Relaxed structures from a DFT study of these cases:
- an O vacancy with added N near the interface of amorphous HfO2 on amorphous In2O3
- an O vacancy near the interface of amorphous HfO2 on amorphous In2O3

They can include metastable forms and reference structures, such as a clean host or a free molecule. Learned potentials proposed many of the starting structures, and made any amorphous part.

A periodic cell (Hf40In52NO157, charge +4, net moment 1 μB), relaxed in r2SCAN:
250
Lattice="11 0 0 0 11 0 0 0 26.2338" pbc="T T T"
Hf 7.714 8.145 0.233
Hf 5.649 5.443 0.346
O 5.788 9.483 0.285
In 1.847 5.563 0.367
O 9.531 7.163 0.395
In 9.752 0.241 0.503
O 10.81 4.587 0.517
O 3.897 6.367 0.473
O 1.046 0.807 0.592
O 7.681 0.919 0.627
O 2.594 3.625 1.025
In 4.226 8.27 1.208
O 2.508 9.498 1.203
In 5.765 0.343 1.386
O 3.772 1.221 1.59
In 0.675 2.824 1.568
O 6.529 7.162 1.596
O 8.688 9.505 1.557
In 10.851 8.477 1.781
O 9.837 1.836 1.895
In 7.925 2.93 1.965
O 1.157 6.775 2.132
O 5.5 4.654 2.158
In 10.123 5.654 2.353
In 2.148 0.133 2.467
O 6.101 2.064 2.523
In 4.162 3.079 2.657
O 8.259 4.876 2.725
O 0.471 4.303 3.137
O 4.18 7.531 3.208
O 0.214 10.137 3.219
O 5.886 10.267 3.345
O 1.282 1.763 3.427
In 6.556 6.007 3.396
O 9.776 7.548 3.409
In 7.779 9.251 3.358
In 2.375 6.252 3.767
In 10.08 1.014 3.857
O 8.255 2.184 3.965
O 3.297 4.392 4.156
In 6.456 1.099 4.495
O 7.115 7.715 4.496
O 2.82 10.438 4.491
O 4.493 2.111 4.566
In 4.476 9.007 4.683
In 1.275 3.428 4.827
O 8.504 10.637 4.801
In 0.994 9.255 4.964
O 2.39 7.801 5.218
O 6.41 5.199 5.351
In 9.034 7.273 5.385
O 10.446 2.229 5.503
In 8.559 3.436 5.616
In 4.855 3.87 5.745
O 9.377 5.304 5.663
O 1.267 5.44 5.661
In 3.421 0.969 5.925
O 6.801 2.486 6.176
O 10.414 8.731 6.235
O 5.312 10.886 6.161
O 1.877 2.301 6.553
O 4.731 8.106 6.563
In 8.745 10.023 6.802
In 2.665 6.598 6.989
In 6.091 6.523 7.051
O 7.875 7.975 7.076
O 1.448 10.156 7.078
In 10.756 5.167 7.206
O 4.297 5.314 7.22
O 4.324 2.474 7.329
In 0.062 1.761 7.54
N 2.557 10.537 7.505
O 9.614 3.347 7.639
In 6.079 1.472 7.814
In 5.475 9.523 7.966
O 10.108 0.01 8.105
O 1.609 4.906 8.2
O 7.319 10.766 8.168
In 2.952 3.426 8.527
O 10.23 6.723 8.501
O 7.3 5.306 8.59
O 1.836 7.604 8.578
In 0.192 8.857 8.596
O 5.993 7.794 9.017
O 4.606 0.162 9.051
In 8.225 7.244 9.106
O 1.413 2.023 9.334
In 8.671 3.647 9.479
O 6.614 2.481 9.569
O 9.413 8.988 9.689
In 2.591 0.317 9.842
In 0.965 5.98 9.859
In 8.559 10.907 10.019
O 10.492 4.431 10.091
In 5.954 4.568 10.065
O 3.984 4.145 10.159
O 1.271 9.849 10.313
O 9.3 1.853 10.6
In 5.533 0.994 10.859
O 6.526 10.1 10.879
In 0.304 2.829 11.128
In 5.596 8.084 11.119
O 7.847 7.39 11.191
O 3.491 7.471 11.239
O 7.735 4.318 11.319
O 0.377 7.18 11.433
O 3.562 1.162 11.453
O 1.693 4.776 11.581
O 5.675 5.975 11.622
In 9.62 8.323 11.811
In 1.899 8.605 11.909
In 3.663 5.45 11.991
O 8.937 10.334 12.07
O 6.685 1.297 12.501
In 8.242 2.659 12.472
In 7.557 5.939 12.722
O 0.973 1.647 12.778
O 10.18 3.694 12.88
In 0.159 5.521 12.919
In 2.993 2.337 13.111
O 4.466 3.745 13.116
In 7.036 10.319 13.148
O 5.742 8.686 13.178
O 0.135 9.032 13.282
O 9.422 6.796 13.391
O 3.007 9.078 13.602
In 10.185 10.834 13.656
O 9.223 1.617 14.04
O 7.193 3.523 14.229
O 1.555 3.994 14.224
O 3.93 6.12 14.159
O 3.643 1.061 14.625
Hf 0.102 2.669 14.583
O 6.624 6.066 14.566
O 8.726 9.364 14.63
O 0.752 6.48 14.71
Hf 4.472 8.111 14.713
Hf 5.377 4.333 14.831
In 2.205 10.523 14.806
O 6.861 0.361 15.134
Hf 10.312 7.899 15.084
O 0.463 0.58 15.173
Hf 2.392 5.524 15.512
Hf 7.915 2.227 15.646
O 9.667 3.623 15.684
O 6.115 8.452 15.849
O 1.003 8.918 15.764
O 3.567 3.884 15.921
O 3.76 9.791 16.105
Hf 4.901 0.659 16.211
O 9.145 6.486 16.206
O 5.874 2.613 16.285
O 3.236 7.251 16.294
Hf 7.082 6.847 16.454
Hf 8.031 10.092 16.469
O 9.147 0.793 16.576
O 0.919 2.507 16.582
O 5.661 5.368 16.728
O 10.02 9.167 16.832
Hf 9.359 4.741 17.304
Hf 0.097 0.884 17.426
O 1.742 5.1 17.378
Hf 2.282 8.602 17.411
O 8.021 3.225 17.51
O 6.249 10.744 17.48
O 3.634 1.191 17.644
Hf 2.571 3.175 17.658
O 7.843 8.388 17.703
O 1.424 10.445 17.904
Hf 6.23 4.001 18.028
O 0.694 7.518 18.132
O 7.627 5.637 18.253
O 4.394 3.455 18.571
O 10.606 4.499 18.786
O 8.529 10.366 18.792
Hf 9.991 8.621 18.876
O 10.048 1.625 19.033
O 1.481 1.727 18.957
Hf 6.591 9.69 19.122
O 3.161 9.094 19.184
O 5.845 7.859 19.334
Hf 2.918 0.2 19.385
Hf 1.223 5.861 19.353
O 3.152 6.324 19.578
O 2.132 3.935 19.65
O 9.03 7.246 19.903
O 4.968 10.719 19.915
Hf 0.219 2.977 20.132
O 6.125 4.481 20.107
Hf 7.13 6.418 20.219
O 10.509 9.946 20.285
Hf 8.943 0.606 20.42
Hf 4.09 3.686 20.537
Hf 4.034 7.727 20.503
O 7.205 1.81 20.598
O 0.465 7.474 20.613
O 3.669 1.716 20.788
O 7.21 10.245 21.046
O 0.277 4.94 21.189
O 1.929 10.77 21.21
O 9.578 2.501 21.349
O 8.437 5.149 21.27
Hf 5.632 0.785 21.531
O 5.475 6.699 21.487
Hf 0.852 9.123 21.743
Hf 7.451 3.512 21.822
Hf 9.898 6.549 21.827
O 1.091 2.484 21.981
O 3.202 4.738 21.999
O 7.808 7.588 22.02
O 2.785 8.1 22.044
O 5.377 2.857 22.172
O 9.319 0.135 22.375
O 10.02 8.53 22.653
O 4.25 10.931 22.725
Hf 2.475 1.079 22.806
Hf 8.061 9.556 22.88
Hf 1.331 4.45 22.984
O 6.449 4.815 23.193
O 0.687 6.487 23.184
Hf 10.25 1.788 23.255
Hf 6.44 6.842 23.376
O 6.78 0.365 23.489
O 8.262 2.909 23.544
Hf 4.451 4.394 23.623
O 6.153 8.877 23.628
O 0.814 0.58 23.807
O 2.992 2.824 23.814
O 1.166 9.024 23.839
O 9.273 6.251 23.91
O 4.52 6.453 23.922
Hf 2.617 7.328 23.994
O 10.842 3.623 24.056
O 2.479 5.224 24.517
Hf 5.015 10.333 24.519
Hf 10.475 7.835 24.674
O 8.582 8.962 24.791
O 3.125 0.422 24.862
O 9.323 1.167 24.957
Hf 7.369 1.792 25.037
O 3.517 8.905 25.014
In 9.328 4.599 25.179
O 6.884 6.59 25.389
O 4.927 3.88 25.535
Hf 1.751 10.121 25.533
O 5.441 1.135 25.553
O 1.255 7.338 25.639
In 3.504 2.231 25.876
O 7.712 3.662 26.149
O 10.844 9.511 26.164

A periodic cell (Hf40In52NO157, charge +4, net moment 1 μB), relaxed in r2SCAN:
250
Lattice="11 0 0 0 11 0 0 0 26.2338" pbc="T T T"
O 7.769 3.732 0.095
O 9.628 7.07 0.236
Hf 7.796 8.003 0.268
O 5.844 9.394 0.313
In 1.897 5.391 0.375
O 1.124 0.756 0.52
O 0.035 4.38 0.451
Hf 5.8 5.271 0.467
In 9.755 0.101 0.565
O 3.974 6.194 0.557
O 7.729 0.968 0.74
In 4.165 8.224 0.861
O 2.704 3.49 1.143
O 2.388 9.312 1.051
In 0.35 8.166 1.381
In 5.879 0.256 1.478
In 0.708 2.711 1.544
O 8.628 9.441 1.476
O 3.863 1.046 1.644
O 6.965 6.745 1.627
O 9.944 1.645 1.975
In 8.079 2.767 2.108
O 5.494 4.621 2.336
O 1.224 6.471 2.303
In 2.148 10.953 2.35
O 6.125 2.072 2.617
In 4.163 2.969 2.766
O 0.329 9.773 2.83
O 4.438 7.668 2.957
O 0.24 3.863 3.277
O 1.433 1.609 3.414
O 8.411 4.529 3.366
In 8.238 9.33 3.433
In 6.747 5.901 3.508
In 2.926 6.371 3.534
O 6.292 10.342 3.466
In 10.392 5.606 3.641
O 9.842 7.577 3.867
In 10.413 0.941 3.956
O 8.367 1.733 4.081
O 3.284 10.158 4.121
O 3.247 4.424 4.214
O 7.123 7.874 4.428
In 5.097 8.882 4.517
In 6.371 1.223 4.575
In 0.479 8.751 4.717
O 4.398 2.135 4.77
In 1.435 3.349 4.897
O 9.424 10.277 4.867
O 2.247 7.627 5.055
O 1.429 10.565 5.33
N 2.729 10.583 5.287
In 8.723 3.402 5.383
O 5.894 5.675 5.382
O 10.577 2.295 5.58
O 0.806 5.344 5.614
In 4.862 3.946 5.847
O 9.093 5.454 5.764
In 8.704 7.448 5.802
O 6.819 2.897 6.023
O 5.739 0.191 6.419
In 3.627 1.064 6.54
O 4.742 8.398 6.49
O 10.481 8.423 6.561
O 2.038 2.49 6.764
In 2.278 6.516 6.824
In 9.224 10.221 6.984
In 5.65 6.703 7.241
O 7.724 8.604 7.247
In 10.514 5.287 7.322
O 3.989 5.352 7.33
In 0.105 1.885 7.625
O 4.618 2.63 7.614
O 9.607 3.438 7.714
In 6.603 1.702 7.757
O 0.086 10.848 7.879
O 8.513 0.847 8.016
In 5.283 9.792 8.028
O 1.44 4.912 8.221
O 3.51 10.902 8.321
O 7.075 5.743 8.495
O 1.822 7.568 8.55
In 2.968 3.567 8.55
O 10.045 6.79 8.698
In 0.265 8.888 8.683
In 8.079 7.576 9.112
O 5.718 8.087 9.146
O 6.228 0.178 9.446
O 1.365 2.199 9.454
O 6.805 2.882 9.492
In 8.777 3.716 9.604
O 9.326 9.3 9.627
In 2.274 0.352 9.896
In 0.99 6.045 9.901
In 6.013 4.795 10.014
In 8.349 0.21 10.108
O 4.195 3.804 10.279
O 10.465 4.595 10.319
O 1.158 9.785 10.501
In 5.319 1.743 10.72
O 9.362 1.973 10.757
In 0.325 2.922 11.232
O 3.271 7.275 11.248
O 7.675 7.614 11.186
In 5.278 8.001 11.171
O 3.491 1.125 11.414
O 7.736 4.479 11.385
O 0.282 7.213 11.446
O 1.68 4.758 11.603
O 5.577 5.984 11.664
In 9.559 8.422 11.757
In 1.831 8.555 12.036
O 6.783 1.188 12.07
In 3.622 5.298 12.1
O 8.748 10.36 12.054
In 8.194 2.753 12.524
In 7.506 6.114 12.725
O 0.866 1.565 12.804
In 0.004 5.583 12.877
O 10.16 3.722 12.983
O 5.672 8.848 13.026
O 4.455 3.599 13.139
In 2.906 2.244 13.18
O 0.079 9.097 13.288
In 7.003 10.413 13.294
O 9.351 6.931 13.365
In 10.192 10.938 13.53
O 3.052 9.069 13.598
O 9.147 1.629 14.055
O 7.097 3.448 14.23
O 1.59 3.861 14.236
O 3.898 6.066 14.156
O 6.573 6.052 14.552
O 8.729 9.458 14.624
O 3.583 0.982 14.652
Hf 0.053 2.662 14.654
O 0.676 6.412 14.681
Hf 4.442 8.115 14.774
Hf 5.331 4.315 14.865
In 2.15 10.443 14.877
O 6.791 0.423 15.123
Hf 10.357 8.028 15.129
O 0.401 0.554 15.193
Hf 2.334 5.495 15.507
Hf 7.884 2.243 15.711
O 9.604 3.644 15.709
O 6.202 8.488 15.697
O 1.132 8.799 15.701
O 3.536 3.874 15.945
O 3.81 9.736 16.105
Hf 4.856 0.645 16.245
O 9.127 6.537 16.225
O 5.843 2.617 16.335
O 3.288 7.189 16.301
Hf 7.085 6.855 16.45
Hf 8.011 10.07 16.481
O 9.069 0.82 16.611
O 0.833 2.474 16.635
O 5.655 5.373 16.719
O 9.945 9.29 16.862
Hf 9.33 4.768 17.336
Hf 0.037 0.797 17.435
O 1.673 5.076 17.362
Hf 2.204 8.521 17.392
O 6.21 10.726 17.467
O 3.585 1.192 17.647
O 7.994 3.249 17.558
Hf 2.517 3.14 17.678
O 7.724 8.378 17.737
O 1.462 10.419 17.838
Hf 6.186 4.008 18.045
O 0.605 7.483 18.129
O 7.592 5.65 18.251
O 4.343 3.459 18.575
O 10.56 4.464 18.816
Hf 9.867 8.613 18.806
O 8.452 10.354 18.821
O 1.431 1.665 18.974
O 10.007 1.576 19.056
Hf 6.527 9.673 19.124
O 3.097 9.04 19.2
Hf 2.863 0.146 19.377
Hf 1.172 5.819 19.369
O 5.786 7.844 19.362
O 3.117 6.245 19.562
O 2.076 3.889 19.651
O 9.015 7.196 19.9
O 4.917 10.739 19.873
Hf 0.179 2.925 20.149
O 6.088 4.462 20.109
Hf 7.097 6.399 20.232
O 10.5 9.885 20.217
Hf 8.9 0.581 20.443
Hf 4.057 3.682 20.547
Hf 3.991 7.658 20.491
O 7.185 1.795 20.611
O 0.484 7.372 20.652
O 3.626 1.701 20.801
O 7.144 10.232 21.06
O 0.244 4.878 21.217
O 1.912 10.735 21.215
O 8.4 5.1 21.254
O 9.553 2.456 21.387
Hf 5.587 0.779 21.492
O 5.438 6.646 21.488
Hf 0.826 9.068 21.686
Hf 9.862 6.481 21.818
Hf 7.422 3.483 21.862
O 1.066 2.437 22.002
O 3.164 4.691 22.023
O 7.772 7.541 22.008
O 2.762 8.042 22.035
O 5.342 2.834 22.167
O 9.318 0.077 22.38
O 9.999 8.482 22.602
O 4.266 10.902 22.712
Hf 2.492 1.069 22.788
Hf 8.029 9.51 22.878
Hf 1.294 4.385 23.011
O 6.42 4.78 23.211
O 0.661 6.424 23.238
Hf 10.214 1.749 23.297
Hf 6.399 6.809 23.384
O 6.798 0.319 23.567
O 8.207 2.821 23.57
O 6.113 8.846 23.573
Hf 4.426 4.355 23.664
O 0.837 0.54 23.824
O 1.166 8.951 23.787
O 2.982 2.781 23.858
O 9.225 6.186 23.885
O 4.463 6.424 23.876
O 10.766 3.596 24.038
Hf 2.591 7.269 23.964
O 2.478 5.168 24.534
Hf 5.07 10.324 24.5
Hf 10.45 7.793 24.6
O 8.537 8.84 24.746
O 3.194 0.392 24.835
O 9.32 1.103 25.019
O 3.526 8.85 24.979
Hf 7.391 1.778 25.104
In 9.45 4.697 25.373
O 6.721 6.597 25.405
Hf 1.706 10.167 25.385
O 5.008 3.779 25.546
O 5.503 1.053 25.636
O 1.256 7.259 25.724
In 3.586 2.138 25.941
O 10.823 9.479 25.996

A periodic cell (Hf40In52NO157, charge +2, net moment 1 μB), relaxed in r2SCAN:
250
Lattice="11 0 0 0 11 0 0 0 26.2338" pbc="T T T"
O 7.783 3.714 0.056
O 9.613 7.086 0.239
Hf 7.774 8.068 0.232
O 5.914 9.391 0.331
O 0.046 4.413 0.368
Hf 5.819 5.321 0.414
In 1.86 5.522 0.384
O 4.032 6.251 0.516
In 9.834 0.185 0.569
O 1.085 0.769 0.579
O 7.748 0.886 0.718
In 4.221 8.237 1.004
O 2.704 3.578 1.056
O 2.607 9.509 1.12
In 5.811 0.298 1.427
In 0.722 2.776 1.527
O 3.83 1.163 1.578
O 6.917 6.847 1.603
O 8.825 9.347 1.59
In 10.888 8.248 1.751
O 9.925 1.767 1.999
In 8.032 2.796 2.081
O 1.41 6.822 2.093
O 5.561 4.645 2.271
In 2.237 0.043 2.503
O 6.097 2.091 2.539
In 4.16 3.063 2.647
O 0.661 4.296 3.029
O 4.503 7.596 3.086
O 0.383 9.991 3.112
O 8.372 4.567 3.325
O 1.359 1.717 3.434
In 7.961 9.376 3.418
O 6.076 10.298 3.375
In 6.635 6.011 3.5
In 2.815 6.385 3.511
In 10.287 5.531 3.768
O 10.153 7.603 3.827
In 10.309 0.968 3.999
O 8.233 1.761 4.038
O 3.305 4.487 4.159
O 3.209 10.425 4.285
In 6.253 1.161 4.505
O 7.265 7.784 4.47
O 4.302 2.137 4.582
In 4.673 9.017 4.659
In 1.413 3.451 4.78
In 0.815 8.958 4.9
O 9.038 10.377 4.853
O 2.45 7.67 5.121
O 10.444 2.664 5.325
In 8.459 3.44 5.355
O 6.096 5.446 5.43
O 0.804 5.43 5.587
In 4.751 3.891 5.747
O 9.104 5.442 5.717
In 8.891 7.481 5.762
O 0.452 0.291 5.999
In 3.316 0.844 5.988
O 6.662 2.724 6.054
O 5.397 0.053 6.208
N 1.532 10.527 6.311
O 10.491 8.641 6.548
O 1.916 2.523 6.596
O 4.869 8.297 6.579
In 2.259 6.505 6.869
In 8.969 10.232 6.896
O 3.955 5.303 7.203
In 5.728 6.49 7.239
O 4.293 2.508 7.349
In 10.48 4.992 7.255
O 7.78 8.408 7.288
In 0.098 1.852 7.48
O 9.397 3.17 7.598
In 6.076 1.592 7.723
In 5.766 9.571 8.049
O 7.464 0.062 8.123
O 1.395 4.899 8.154
O 10.253 0.074 8.343
In 2.901 3.541 8.459
O 10.015 6.594 8.483
O 1.701 7.579 8.544
O 7.161 5.284 8.597
In 0.238 9.008 8.622
O 4.444 0.132 8.912
O 5.887 7.675 9.04
In 8.132 7.254 9.128
O 1.402 2.086 9.33
In 8.551 3.558 9.472
O 6.522 2.48 9.585
O 9.451 8.95 9.739
In 2.556 0.401 9.834
In 0.773 5.99 9.818
O 10.389 4.359 9.993
In 8.591 10.898 10.024
O 3.9 4.229 10.134
In 5.894 4.547 10.144
O 1.315 9.883 10.33
O 6.476 10.003 10.433
O 9.252 1.839 10.671
In 5.507 0.865 10.761
In 0.255 2.861 11.123
In 5.559 8.056 11.126
O 7.795 7.392 11.21
O 3.466 7.455 11.226
O 7.696 4.292 11.338
O 0.363 7.184 11.445
O 3.576 1.161 11.458
O 1.586 4.772 11.553
O 5.633 5.958 11.69
In 9.594 8.303 11.834
In 1.906 8.603 11.91
In 3.58 5.446 11.976
O 8.875 10.3 12.077
O 6.691 1.134 12.398
In 8.175 2.613 12.477
In 7.557 5.929 12.732
O 0.898 1.599 12.752
O 10.149 3.699 12.88
In 0.116 5.535 12.964
In 2.964 2.313 13.119
O 4.415 3.749 13.108
O 5.761 8.749 13.128
O 0.151 9.071 13.268
In 7.106 10.299 13.323
O 9.409 6.827 13.412
O 3.078 9.119 13.546
In 10.287 10.936 13.489
O 9.193 1.611 14.043
O 3.903 6.14 14.136
O 7.134 3.489 14.191
O 1.557 3.95 14.214
O 3.604 1.068 14.649
Hf 0.071 2.675 14.606
O 6.627 6.057 14.569
O 0.718 6.452 14.748
Hf 4.481 8.139 14.712
O 8.771 9.424 14.659
Hf 5.349 4.349 14.818
In 2.205 10.485 14.82
O 6.853 0.406 15.167
O 0.449 0.579 15.157
Hf 10.408 8.047 15.154
Hf 2.39 5.544 15.517
Hf 7.903 2.256 15.665
O 9.639 3.677 15.659
O 1.17 8.864 15.694
O 6.189 8.49 15.768
O 3.555 3.897 15.916
O 3.835 9.784 16.071
Hf 4.893 0.657 16.221
O 5.868 2.641 16.295
O 9.174 6.573 16.252
O 3.322 7.221 16.318
Hf 7.104 6.879 16.45
Hf 8.056 10.109 16.513
O 9.111 0.863 16.607
O 0.866 2.493 16.6
O 5.666 5.397 16.713
O 10.009 9.36 16.891
Hf 9.364 4.785 17.3
Hf 0.071 0.818 17.415
O 1.72 5.096 17.37
Hf 2.247 8.565 17.369
O 8.02 3.271 17.507
O 6.23 10.749 17.494
O 3.639 1.208 17.649
Hf 2.544 3.162 17.656
O 7.79 8.401 17.751
O 1.495 10.454 17.857
Hf 6.212 4.026 18.013
O 0.645 7.513 18.108
O 7.623 5.657 18.243
O 4.37 3.49 18.555
O 10.59 4.484 18.788
Hf 9.918 8.64 18.817
O 8.48 10.392 18.819
O 10.053 1.591 19.049
O 1.471 1.704 18.952
Hf 6.563 9.689 19.133
O 3.141 9.071 19.182
O 5.821 7.854 19.341
Hf 2.905 0.177 19.37
Hf 1.2 5.851 19.356
O 2.11 3.918 19.642
O 3.139 6.283 19.568
O 9.049 7.214 19.896
O 4.946 10.725 19.911
Hf 0.215 2.955 20.134
O 6.125 4.475 20.093
Hf 7.138 6.415 20.209
O 10.51 9.919 20.242
Hf 8.934 0.606 20.438
Hf 4.087 3.688 20.532
Hf 4.022 7.698 20.478
O 7.204 1.808 20.602
O 0.504 7.43 20.629
O 3.671 1.717 20.78
O 7.185 10.25 21.066
O 0.274 4.92 21.187
O 1.93 10.768 21.209
O 8.426 5.138 21.271
O 9.571 2.496 21.362
Hf 5.619 0.793 21.513
O 5.478 6.679 21.472
Hf 0.86 9.102 21.71
Hf 7.449 3.502 21.841
Hf 9.899 6.529 21.826
O 1.095 2.472 21.985
O 3.2 4.712 22.002
O 7.813 7.587 22.003
O 2.799 8.094 22.026
O 5.372 2.855 22.162
O 9.333 0.122 22.384
O 10.04 8.522 22.627
O 4.275 10.923 22.726
Hf 2.472 1.066 22.816
Hf 8.073 9.544 22.889
Hf 1.323 4.436 22.992
O 6.451 4.802 23.195
O 0.703 6.472 23.189
Hf 10.236 1.796 23.287
Hf 6.438 6.826 23.354
O 6.811 0.341 23.547
O 8.205 2.825 23.552
Hf 4.452 4.381 23.646
O 6.168 8.86 23.611
O 0.819 0.604 23.832
O 3.009 2.799 23.835
O 1.211 9.035 23.809
O 9.276 6.249 23.888
O 4.515 6.444 23.876
O 10.761 3.664 23.976
Hf 2.635 7.308 23.968
O 2.506 5.2 24.515
Hf 5.062 10.326 24.499
Hf 10.514 7.84 24.648
O 3.164 0.393 24.847
O 8.612 8.955 24.783
O 9.357 1.166 25.028
O 3.592 8.858 25.009
Hf 7.413 1.781 25.099
In 9.445 4.737 25.347
O 6.84 6.598 25.37
O 5.034 3.805 25.523
Hf 1.771 10.107 25.543
O 5.504 1.066 25.608
O 1.323 7.336 25.62
In 3.565 2.184 25.89
O 10.886 9.457 26.167

A periodic cell (Hf40In52NO157, charge +1), relaxed in r2SCAN:
250
Lattice="11 0 0 0 11 0 0 0 26.2338" pbc="T T T"
O 10.892 9.488 0.032
O 9.53 7.138 0.248
Hf 7.738 8.14 0.2
Hf 5.609 5.463 0.333
O 5.852 9.471 0.255
O 10.997 4.58 0.447
In 1.834 5.691 0.531
O 3.921 6.44 0.534
In 9.83 0.235 0.604
O 1.08 0.814 0.586
O 7.732 0.896 0.739
O 2.727 3.677 0.998
O 2.789 9.631 1.136
In 5.742 0.341 1.39
In 0.78 2.894 1.412
In 4.362 8.286 1.403
O 3.792 1.263 1.594
O 8.689 9.365 1.647
O 6.544 7.188 1.653
O 9.923 1.975 1.876
In 10.733 8.36 1.93
In 7.94 2.846 2.041
O 5.58 4.599 2.117
O 1.476 7.197 2.088
In 2.142 0.13 2.462
O 6.109 2.008 2.653
In 4.191 3.055 2.709
O 1.033 4.766 2.929
O 8.226 4.668 3.123
O 5.657 10.136 3.209
O 0.233 10.181 3.167
O 1.398 1.952 3.294
In 7.521 9.14 3.312
O 4.283 7.458 3.377
In 6.465 5.945 3.464
In 10.147 5.329 3.596
O 9.909 7.426 3.663
In 2.388 6.426 3.795
In 10.31 1.364 3.891
O 8.275 1.935 4.068
O 3.498 4.494 4.194
O 7.098 7.587 4.532
O 2.773 10.53 4.455
In 6.372 0.912 4.559
O 4.365 1.989 4.65
O 10.423 3.395 4.712
In 1.564 3.596 4.683
In 4.304 9.013 4.828
O 7.941 10.381 4.926
In 0.911 9.658 5.193
O 2.284 8.019 5.282
In 8.309 3.591 5.433
O 6.424 5.007 5.42
O 1.283 5.574 5.589
In 8.938 7.53 5.612
O 10.711 0.495 5.728
O 9.264 5.502 5.69
In 4.82 3.7 5.817
In 3.254 0.845 6.11
O 5.179 10.678 6.139
O 6.723 2.385 6.187
O 1.828 2.518 6.449
O 10.368 8.857 6.466
O 4.652 7.897 6.634
In 9.009 10.522 6.666
In 2.666 6.7 6.987
In 10.767 4.977 7.056
In 6.047 6.318 7.144
O 7.612 7.874 7.203
O 4.206 5.173 7.254
O 9.646 3.123 7.412
In 0.27 1.64 7.54
O 4.235 2.32 7.454
N 1.888 10.704 7.473
In 6.035 1.341 7.827
In 5.773 9.3 7.861
O 1.599 5.001 8.149
O 7.437 10.751 8.086
O 10.143 0.098 8.406
O 10.129 6.461 8.407
In 2.981 3.564 8.548
O 7.304 5.141 8.597
O 1.711 7.649 8.568
In 0.358 9.221 8.579
O 4.722 10.906 8.954
In 8.268 7.158 9.113
O 5.951 7.613 9.113
O 1.502 2.11 9.34
In 8.69 3.481 9.328
In 2.653 0.263 9.536
O 6.63 2.373 9.562
O 9.549 8.86 9.702
In 0.784 6.006 9.782
O 10.489 4.3 9.925
In 8.646 10.806 10.01
O 4.04 4.137 10.209
In 6.026 4.477 10.162
O 1.349 9.925 10.422
O 9.318 1.804 10.62
In 5.596 0.803 10.788
O 6.663 9.986 10.826
In 0.355 2.837 11.105
O 7.91 7.297 11.204
O 3.538 7.41 11.247
In 5.652 7.981 11.158
O 3.616 1.043 11.259
O 7.828 4.263 11.279
O 1.656 4.748 11.521
O 0.44 7.145 11.469
O 5.721 5.88 11.732
In 9.677 8.27 11.828
In 1.97 8.599 11.889
In 3.645 5.403 11.978
O 8.993 10.287 12.076
In 8.267 2.587 12.415
O 6.682 1.218 12.468
O 1.053 1.687 12.778
O 10.21 3.686 12.842
In 7.658 5.844 12.756
In 3.12 2.153 12.944
In 0.221 5.513 12.986
O 4.416 3.7 13.13
O 5.8 8.665 13.173
In 7.107 10.277 13.18
O 0.191 9.027 13.313
O 9.483 6.786 13.431
O 3.109 9.069 13.564
In 10.231 10.831 13.646
O 9.253 1.613 14.017
O 7.189 3.508 14.157
O 3.977 6.102 14.176
O 1.503 4.088 14.274
O 3.679 1.007 14.577
Hf 0.146 2.678 14.567
O 6.697 6.037 14.59
O 8.778 9.391 14.645
Hf 4.519 8.114 14.733
Hf 5.379 4.336 14.813
O 0.794 6.519 14.764
In 2.239 10.463 14.802
O 6.885 0.37 15.13
O 0.504 0.575 15.155
Hf 10.44 8.003 15.16
Hf 2.426 5.542 15.542
Hf 7.934 2.239 15.614
O 9.677 3.647 15.645
O 1.179 8.893 15.739
O 6.213 8.467 15.812
O 3.574 3.878 15.928
O 3.855 9.782 16.083
Hf 4.92 0.648 16.197
O 5.893 2.631 16.253
O 9.207 6.54 16.265
O 3.343 7.233 16.343
Hf 7.135 6.848 16.46
Hf 8.054 10.088 16.492
O 9.14 0.832 16.57
O 0.905 2.488 16.589
O 5.683 5.376 16.719
O 10.01 9.322 16.881
Hf 9.394 4.745 17.286
Hf 0.096 0.829 17.41
O 1.744 5.097 17.389
Hf 2.276 8.571 17.398
O 8.035 3.243 17.477
O 6.247 10.749 17.481
O 3.647 1.195 17.622
Hf 2.568 3.161 17.654
O 7.81 8.387 17.766
O 1.49 10.45 17.895
Hf 6.238 4.005 18.012
O 0.668 7.519 18.13
O 7.647 5.63 18.248
O 4.398 3.461 18.561
O 10.609 4.481 18.79
Hf 9.927 8.639 18.822
O 8.489 10.398 18.805
O 10.071 1.597 19.037
O 1.491 1.715 18.953
Hf 6.572 9.697 19.13
O 3.17 9.081 19.205
Hf 2.921 0.189 19.381
Hf 1.21 5.857 19.373
O 5.834 7.863 19.372
O 2.13 3.925 19.649
O 3.149 6.301 19.579
O 9.062 7.209 19.898
O 4.965 10.745 19.912
Hf 0.235 2.961 20.142
O 6.133 4.484 20.089
Hf 7.147 6.418 20.211
O 10.499 9.923 20.254
Hf 8.945 0.614 20.427
Hf 4.089 3.691 20.531
Hf 4.031 7.701 20.512
O 7.206 1.811 20.593
O 0.508 7.443 20.651
O 3.667 1.724 20.786
O 7.196 10.252 21.056
O 0.284 4.931 21.196
O 1.927 10.775 21.213
O 9.581 2.505 21.346
O 8.431 5.149 21.287
Hf 5.626 0.793 21.539
O 5.485 6.672 21.506
Hf 0.852 9.119 21.734
Hf 7.454 3.502 21.829
Hf 9.903 6.545 21.839
O 1.09 2.489 22.002
O 3.196 4.736 21.997
O 7.81 7.605 21.992
O 2.79 8.087 22.046
O 5.375 2.865 22.154
O 9.331 0.137 22.374
O 10.022 8.537 22.642
O 4.261 10.938 22.733
Hf 2.469 1.072 22.832
Hf 8.059 9.569 22.883
Hf 1.32 4.456 23.03
O 6.466 4.792 23.2
O 0.661 6.474 23.22
Hf 10.235 1.804 23.286
Hf 6.492 6.812 23.373
O 6.792 0.334 23.516
O 8.213 2.791 23.515
Hf 4.45 4.402 23.62
O 6.178 8.843 23.64
O 0.811 0.613 23.827
O 3.004 2.825 23.826
O 1.169 9.051 23.824
O 9.222 6.288 23.891
O 10.761 3.669 24.028
O 4.566 6.441 23.958
Hf 2.641 7.32 23.999
O 2.502 5.235 24.527
Hf 5.042 10.312 24.531
Hf 10.49 7.875 24.683
O 8.607 9.03 24.801
O 3.142 0.422 24.877
O 3.548 8.91 24.918
O 9.358 1.134 25.017
Hf 7.434 1.788 25.097
In 9.415 4.777 25.352
O 6.894 6.566 25.415
O 4.997 3.878 25.511
O 5.493 1.13 25.584
O 1.306 7.394 25.614
Hf 1.805 10.067 25.576
In 3.557 2.236 25.879
O 7.838 3.628 26.203
